Relaxed structures from a DFT study of a Ga vacancy near the interface of Al2O3 on GaN(0001)

They can include metastable forms and reference structures, such as a clean host or a free molecule. Learned potentials proposed many of the starting structures, and made any amorphous part.

A periodic cell (Al104Ga149H8N150O158, charge -1, net moment 2 μB), relaxed in HSE06:
569
Lattice="11.037 11.47 0 -11.92 11.47 0 -0.3313 -0.3754 23.6772" pbc="T T T"
N -3.619 5.501 0.037
N 0.794 10.095 0.021
N -4.057 16.972 0.041
N 0.352 21.561 0.04
N 2.528 4.006 0.075
N -0.523 4.785 0.113
N -4.52 8.559 0.146
N -3.178 13.931 0.114
N 8.301 13.93 0.115
N 2.085 15.478 0.08
N -0.963 16.259 0.125
N 0.337 1.69 0.198
N 4.751 6.268 0.164
N 1.686 7.066 0.244
N 6.963 8.558 0.151
N -7.574 9.368 0.188
N 3.91 9.37 0.173
N -5.382 11.647 0.235
N 6.099 11.647 0.234
N -0.103 13.166 0.184
N 4.307 17.74 0.172
N -1.433 7.837 0.281
N -2.326 10.895 0.265
N 9.156 10.892 0.282
N 1.243 18.536 0.259
N -1.874 19.306 0.291
Ga -8.933 10.63 0.745
Ga 2.547 10.632 0.737
Ga -6.759 12.958 0.677
Ga 4.716 12.957 0.678
Ga -9.761 13.668 0.706
Ga 1.717 13.665 0.707
Ga -4.563 15.212 0.676
Ga 6.913 15.212 0.676
Ga -1.002 3.013 0.773
Ga 1.224 5.246 0.79
Ga -1.9 6.005 0.79
Ga -4.921 6.756 0.773
Ga 3.486 7.582 0.807
Ga 0.345 8.369 0.82
Ga -5.81 9.832 0.829
Ga 5.667 9.833 0.827
Ga -0.513 11.345 0.789
Ga -1.441 14.48 0.775
Ga -7.609 15.946 0.753
Ga 3.869 15.943 0.755
Ga 0.785 16.714 0.806
Ga -2.341 17.476 0.805
Ga -5.364 18.225 0.773
Ga 3.04 19.047 0.824
Ga -0.099 19.83 0.837
Ga -0.955 22.81 0.802
Ga -2.795 9.094 0.87
Ga 8.684 9.086 0.886
Ga -3.617 12.203 0.851
Ga 7.858 12.204 0.854
N 2.113 2.208 2.675
N -0.975 2.977 2.723
N 4.304 4.499 2.714
N 1.225 5.265 2.728
N -1.863 6.015 2.735
N -4.944 6.794 2.732
N 6.53 6.793 2.731
N 3.442 7.574 2.737
N -8.937 10.627 2.709
N 2.55 10.627 2.681
N -0.534 11.384 2.713
N -6.736 12.92 2.666
N 4.745 12.919 2.662
N 1.671 13.674 2.672
N -1.418 14.449 2.721
N -4.526 15.206 2.674
N 6.956 15.205 2.674
N 3.866 15.966 2.715
N 0.787 16.737 2.746
N -0.965 22.848 2.742
N 0.356 8.342 2.752
N -2.757 9.103 2.786
N 8.724 9.095 2.807
N -5.829 9.86 2.763
N 5.651 9.861 2.76
N -3.633 12.169 2.775
N 7.849 12.167 2.779
N -2.307 17.491 2.753
N 2.998 19.038 2.758
N -0.086 19.805 2.771
Ga 1.666 7.065 3.347
Ga -1.405 7.818 3.34
Ga -8.487 12.412 3.345
Ga -6.282 14.694 3.335
Ga 5.198 14.688 3.336
Ga 0.354 1.702 3.362
Ga 2.545 3.986 3.363
Ga -0.535 4.758 3.384
Ga -3.632 5.505 3.361
Ga 4.758 6.286 3.361
Ga -4.513 8.577 3.408
Ga 6.954 8.575 3.408
Ga -7.607 9.362 3.374
Ga 3.863 9.37 3.37
Ga 0.799 10.133 3.439
Ga -2.29 10.892 3.396
Ga 9.179 10.888 3.401
Ga -5.409 11.662 3.37
Ga 6.064 11.661 3.369
Ga 2.987 12.4 3.353
Ga -0.089 13.161 3.369
Ga -3.192 13.96 3.371
Ga 8.285 13.96 3.372
Ga 2.107 15.444 3.365
Ga -0.978 16.221 3.39
Ga -4.08 16.975 3.361
Ga 4.325 17.747 3.361
Ga 1.233 18.516 3.397
Ga -1.862 19.277 3.392
Ga 0.356 21.586 3.404
N 0.35 1.69 5.319
N 2.539 3.974 5.322
N -0.537 4.739 5.341
N -3.632 5.51 5.313
N 4.766 6.295 5.314
N 1.841 6.865 5.255
N -1.652 7.736 5.25
N -4.516 8.596 5.349
N 6.969 8.593 5.349
N -7.612 9.358 5.324
N 3.876 9.367 5.318
N 0.812 10.218 5.286
N -2.297 10.896 5.339
N 9.188 10.883 5.348
N -5.402 11.659 5.318
N 6.083 11.658 5.317
N -8.494 12.404 5.304
N 3.005 12.422 5.303
N -0.107 13.189 5.317
N 8.3 13.94 5.328
N -3.184 13.951 5.325
N -6.281 14.701 5.295
N 5.207 14.7 5.294
N 2.101 15.457 5.321
N -0.979 16.231 5.341
N -4.07 16.992 5.312
N 4.322 17.763 5.314
N 1.225 18.514 5.344
N -1.856 19.283 5.341
N 0.345 21.577 5.347
Ga 4.311 4.508 5.93
Ga 3.874 15.969 5.926
Ga -0.086 -0.086 5.995
Ga 2.107 2.194 5.979
Ga -0.971 2.953 5.985
Ga 1.203 5.225 6.027
Ga -1.866 5.983 6.002
Ga -4.942 6.8 5.952
Ga 6.535 6.8 5.953
Ga -8.043 7.567 5.953
Ga 3.458 7.606 5.98
Ga -2.735 9.138 6.001
Ga 8.745 9.095 5.976
Ga -5.845 9.876 5.96
Ga 5.63 9.88 5.96
Ga -8.932 10.629 5.977
Ga 2.496 10.614 5.963
Ga -0.493 11.35 5.979
Ga -3.624 12.16 5.961
Ga 7.847 12.152 5.964
Ga -6.732 12.922 5.95
Ga 4.744 12.921 5.951
Ga 1.66 13.658 5.963
Ga -1.41 14.438 5.978
Ga -4.515 15.213 5.951
Ga 6.961 15.205 5.956
Ga 0.785 16.728 5.987
Ga -2.308 17.498 5.967
Ga -0.095 19.791 5.988
N 2.098 2.196 7.939
N -0.959 2.949 7.945
N -4.067 3.739 7.905
N 4.312 4.512 7.874
N -1.876 6.008 7.93
N -4.938 6.814 7.896
N 6.542 6.814 7.897
N -8.052 7.574 7.902
N 3.433 7.573 7.911
N -2.719 9.094 7.932
N -5.848 9.883 7.907
N 5.632 9.883 7.908
N -8.945 10.629 7.925
N 2.537 10.631 7.921
N -0.518 11.379 7.945
N -3.627 12.143 7.914
N 7.852 12.14 7.917
N -6.745 12.922 7.897
N 4.736 12.923 7.899
N 1.656 13.672 7.931
N -1.402 14.428 7.941
N -4.507 15.213 7.901
N 3.872 15.983 7.871
N -2.312 17.494 7.917
N -0.093 19.784 7.942
N -3.155 20.562 7.925
N 1.217 5.243 7.974
N -11.993 11.374 7.951
N 0.776 16.732 7.959
N 0.341 8.287 8.051
Ga -2.743 2.454 8.541
Ga -6.708 6.299 8.488
Ga 4.765 6.303 8.493
Ga -4.496 8.618 8.516
Ga 6.974 8.619 8.514
Ga -7.613 9.364 8.539
Ga 3.851 9.37 8.54
Ga -3.181 13.925 8.535
Ga -6.285 14.707 8.503
Ga 5.19 14.703 8.505
Ga 2.129 15.443 8.537
Ga 0.35 1.669 8.632
Ga 2.573 3.976 8.552
Ga -0.573 4.749 8.595
Ga -3.637 5.529 8.564
Ga 1.647 7.079 8.558
Ga -1.374 7.796 8.567
Ga 0.777 10.033 8.558
Ga -10.687 10.083 8.613
Ga -2.271 10.881 8.574
Ga 9.193 10.881 8.577
Ga -5.404 11.674 8.551
Ga 6.066 11.673 8.555
Ga -8.495 12.401 8.585
Ga 2.974 12.392 8.574
Ga -0.091 13.129 8.616
Ga -1.015 16.218 8.575
Ga -4.077 17 8.556
Ga 1.237 18.524 8.573
Ga -1.854 19.259 8.583
N -6.696 6.321 10.412
N 4.788 6.318 10.417
N -4.494 8.669 10.448
N 6.991 8.668 10.447
N -6.288 14.727 10.43
N 5.189 14.727 10.432
N -2.738 2.457 10.478
N 2.603 3.97 10.512
N -3.67 5.53 10.525
N -7.627 9.377 10.481
N 3.855 9.377 10.485
N -2.262 10.888 10.527
N 9.219 10.887 10.525
N -5.432 11.72 10.499
N 6.046 11.72 10.505
N -8.521 12.396 10.542
N 2.958 12.4 10.538
N -3.18 13.931 10.473
N 2.158 15.449 10.502
N -4.103 17.004 10.519
N -1.848 19.225 10.538
N 0.346 1.636 10.631
N -0.602 4.742 10.565
N 1.715 7.013 10.584
N -1.431 7.744 10.555
N -10.674 10.02 10.579
N 0.807 10.031 10.581
N -0.097 13.112 10.622
N -1.044 16.218 10.552
N 1.257 18.5 10.559
Ga 1.228 5.218 11.011
Ga -4.527 15.19 11.048
Ga 0.782 16.686 11
Ga -1.005 2.931 11.145
Ga -4.09 3.719 11.05
Ga 4.377 4.558 11.072
Ga -4.965 6.874 11.068
Ga 6.515 6.872 11.066
Ga -7.986 7.588 11.081
Ga 3.488 7.586 11.085
Ga -2.701 9.107 11.088
Ga 8.774 9.11 11.087
Ga -5.845 9.924 11.056
Ga 5.628 9.923 11.057
Ga -1.444 14.399 11.133
Ga 3.934 16.028 11.068
Ga 2.124 2.214 11.21
Ga 0.34 8.237 11.203
Ga -8.938 10.615 11.209
Ga 2.53 10.615 11.202
Ga -3.634 12.144 11.162
Ga 7.838 12.144 11.166
Ga -6.768 12.992 11.161
Ga 4.701 12.994 11.164
Ga 1.679 13.684 11.195
Ga -0.101 19.707 11.249
Ga -1.948 6.026 11.275
Ga -11.987 11.271 11.293
Ga -0.501 11.267 11.283
Ga -2.384 17.491 11.267
H -3.609 12.127 12.703
H 7.887 12.109 12.706
O 1.092 5.024 12.844
O -4.891 7.393 12.834
O 6.597 7.387 12.832
O 0.65 16.504 12.834
O -7.592 7.512 12.884
O 3.9 7.509 12.887
O -2.408 8.976 12.927
O -6.144 9.997 12.874
O 5.345 9.991 12.878
O -7.11 13.398 12.936
O 4.356 13.415 12.939
O -4.606 14.849 12.874
O 6.872 14.844 12.876
O -7.166 16.24 12.926
O 4.318 16.249 12.92
O -2.837 20.435 12.919
O 1.398 13.936 13.041
O 1.834 2.457 13.054
O -1.09 3.003 13.086
O -2.456 6.134 13.142
O -0.248 10.723 13.098
O -8.919 10.843 13.099
O 2.566 10.847 13.101
O -1.527 14.479 13.077
O -2.88 17.609 13.133
O -0.683 22.181 13.093
O 0.218 7.86 13.162
O -0.212 19.328 13.163
Al -3.331 7.68 13.659
Al -6.322 14.772 13.742
Al 5.158 14.78 13.742
Al -3.768 19.146 13.659
Al 0.501 3.592 13.791
Al -6.177 8.384 13.801
Al 5.306 8.377 13.8
Al 0.068 15.058 13.78
Al -2.761 2.906 13.887
Al 4.027 6.077 13.915
Al 0.828 6.385 13.928
Al -7.306 10.892 13.933
Al 4.175 10.878 13.934
Al -3.197 14.374 13.879
Al 3.589 17.548 13.913
Al 0.392 17.85 13.936
Al -0.899 9.212 14.046
Al -1.345 20.679 14.062
Al -10.348 11.143 14.309
Al 1.132 11.146 14.302
Al -9.097 13.875 14.545
Al 2.396 13.877 14.526
O -0.298 5.242 14.828
O 2.423 6.207 14.756
O -3.268 12.804 14.751
O 8.206 12.803 14.752
O -0.735 16.713 14.827
O 1.986 17.674 14.755
Al -2.15 5.742 14.915
O -4.509 8.622 14.853
O 6.973 8.618 14.851
Al -2.583 17.209 14.911
O -7.222 9.422 14.971
O 4.261 9.413 14.974
O -6.397 11.942 15.012
O 5.081 11.938 15.008
O -7.806 15.048 15.008
O 3.676 15.062 15.005
O -6.395 6.867 15.058
O 5.089 6.857 15.059
O -1.846 7.622 15.109
O -2.278 19.096 15.104
O 0.409 0.786 15.172
O -2.511 4.022 15.185
O 0.717 9.64 15.238
O -2.026 10.249 15.217
O 9.444 10.248 15.211
O -8.892 12.226 15.236
O 2.59 12.236 15.237
O -0.024 12.264 15.17
O -5.271 14.448 15.225
O 6.208 14.448 15.226
O -2.951 15.492 15.177
O 0.267 21.102 15.237
O 1.337 3.15 15.367
Al -1.773 11.976 15.36
Al 9.696 11.973 15.365
O 0.907 14.625 15.355
Al -4.902 12.643 15.582
Al 6.572 12.642 15.582
O -3.958 5.94 15.675
O -4.391 17.413 15.667
Al -3.506 9.638 15.932
Al 7.967 9.637 15.934
Al -4.977 7.327 16.122
Al 6.502 7.322 16.12
Al -4.02 4.22 16.295
Al -4.457 15.691 16.288
Al 2.415 6.484 16.507
O -4.225 11.089 16.542
O 7.256 11.09 16.545
Al -7.426 12.311 16.5
Al 4.048 12.312 16.495
Al 1.981 17.962 16.503
Al 0.615 1.966 16.637
Al -0.169 5.054 16.626
Al 0.184 13.446 16.63
Al -0.601 16.536 16.627
Al -7.409 9.158 16.658
Al 4.066 9.152 16.66
Al -7.572 15.424 16.733
Al 3.902 15.428 16.732
O -1.157 1.433 16.841
O -8.894 8.219 16.84
O 2.577 8.213 16.845
O -1.592 12.916 16.832
O 0.75 6.468 16.917
Al 0.976 9.111 16.888
O 0.308 17.965 16.897
Al 0.532 20.566 16.889
O -1.752 5.823 16.966
Al -1.863 7.608 17.018
O -2.188 17.296 16.962
Al -2.304 19.079 17.019
O -3.509 8.281 17.084
O 7.97 8.278 17.081
O -5.772 12.9 17.199
O 5.704 12.899 17.197
O -6.154 8.056 17.349
O 5.326 8.051 17.349
O -8.103 13.834 17.3
O 3.376 13.838 17.299
O 3.238 5.215 17.413
O -0.707 8.892 17.439
O -5.996 15.983 17.376
O 5.478 15.983 17.378
O 2.79 16.688 17.412
O -1.154 20.368 17.439
O -0.033 3.545 17.512
O 3.973 10.75 17.455
O -7.506 10.751 17.459
O -0.454 15.028 17.507
O -2.975 3.817 17.777
O -3.412 15.29 17.77
Al -1.913 2.46 18.025
Al -2.355 13.93 18.019
Al -4.77 11.828 18.063
Al 6.707 11.831 18.064
O -10.429 12.861 18.121
O 1.052 12.869 18.121
O -9.932 9.853 18.475
O 1.552 9.861 18.473
Al -2.418 5.356 18.699
O -3.424 12.652 18.741
O 8.053 12.652 18.749
Al -2.856 16.826 18.696
O -1.783 7.217 19.003
Al -8.608 13.798 18.991
Al 2.869 13.801 18.988
O -2.224 18.689 19.001
Al -6.415 7.682 19.064
Al 5.069 7.682 19.065
Al -1.209 9.304 19.118
Al -1.651 20.774 19.12
O -5.574 10.794 19.243
O 5.905 10.796 19.243
Al -10.394 11.449 19.207
Al 1.085 11.455 19.205
Al -6.025 16.111 19.202
Al 5.449 16.113 19.203
O 2.134 3.678 19.348
O -0.636 11.021 19.312
O -1.078 22.49 19.32
Al 0.308 3.464 19.384
Al 2.929 5.322 19.372
O -6.834 6.016 19.418
O 4.65 6.014 19.42
O -7.74 8.816 19.423
O 3.743 8.816 19.419
O -2.8 10.12 19.359
O 8.679 10.12 19.364
Al -7.393 10.654 19.355
Al 4.085 10.656 19.351
Al -0.132 14.939 19.381
O 1.693 15.152 19.351
O -1.212 16.431 19.448
Al 2.485 16.795 19.375
O -0.922 2.196 19.507
O -0.773 4.956 19.455
O 1.676 6.644 19.465
O -1.363 13.671 19.499
O 1.229 18.117 19.462
Al 1.939 8.45 19.646
O -8.532 12.073 19.598
O 2.95 12.078 19.595
O -3.945 5.205 19.708
Al -2.064 11.975 19.675
Al 9.412 11.972 19.681
O -7.11 14.749 19.681
O 4.368 14.751 19.682
O -4.381 16.674 19.707
Al 1.493 19.92 19.653
Al -0.197 6.665 19.81
Al -0.642 18.136 19.815
O -4.993 8.101 19.94
O 6.492 8.103 19.941
Al -4.37 9.688 19.864
Al 7.108 9.693 19.87
O 0.113 8.501 20.075
O -0.333 19.971 20.083
O -10.342 11.19 21.138
O 1.138 11.194 21.13
O 0.539 3.625 21.308
O 3.051 5.132 21.299
O -7.507 10.623 21.321
O 3.974 10.626 21.313
O 0.095 15.099 21.309
O 2.604 16.608 21.304
O -2.609 12.104 21.404
O 8.87 12.101 21.413
O -5.186 13.573 21.352
O 6.29 13.574 21.353
O -9.445 8.656 21.471
O 2.038 8.658 21.462
O -8.518 13.754 21.544
O 2.959 13.76 21.543
O -6.111 16.249 21.533
O 5.361 16.252 21.535
O -2.518 3.86 21.584
O -0.7 6.32 21.551
O -4.242 9.759 21.631
O 7.239 9.76 21.638
Al -6.678 14.42 21.567
Al 4.797 14.421 21.568
O -2.956 15.331 21.588
O -1.143 17.788 21.556
Al -3.879 5.133 21.655
O -3.463 6.924 21.724
O -6.656 7.645 21.744
O 4.828 7.644 21.739
O -1.455 9.264 21.728
Al -8.759 11.926 21.679
Al 2.72 11.93 21.675
Al -4.315 16.603 21.657
O -3.901 18.394 21.727
O -1.895 20.734 21.744
Al 0.476 9.598 21.76
Al 0.031 21.066 21.769
Al 2.237 3.644 21.865
Al -0.872 4.521 21.907
Al -4.853 8.071 21.889
Al 6.629 8.071 21.892
Al -3.574 13.609 21.907
Al 7.902 13.609 21.907
Al 1.793 15.117 21.869
Al -1.311 15.991 21.921
Al 4.479 5.898 21.981
Al -7.82 9.007 22.011
Al 3.662 9.009 22
Al 4.033 17.37 21.989
Al -1.853 7.529 22.134
Al -2.717 10.479 22.128
Al 8.762 10.478 22.142
Al -2.293 18.997 22.145
H -0.453 12.778 22.843
H -0.016 1.295 22.856
H 1.351 6.718 22.904
H -5.677 11.24 22.894
H 5.804 11.242 22.893
H 0.908 18.187 22.918
N 2.652 11.988 23.643
N -8.828 11.985 23.653
N -6.662 14.34 23.654
N 4.816 14.341 23.653
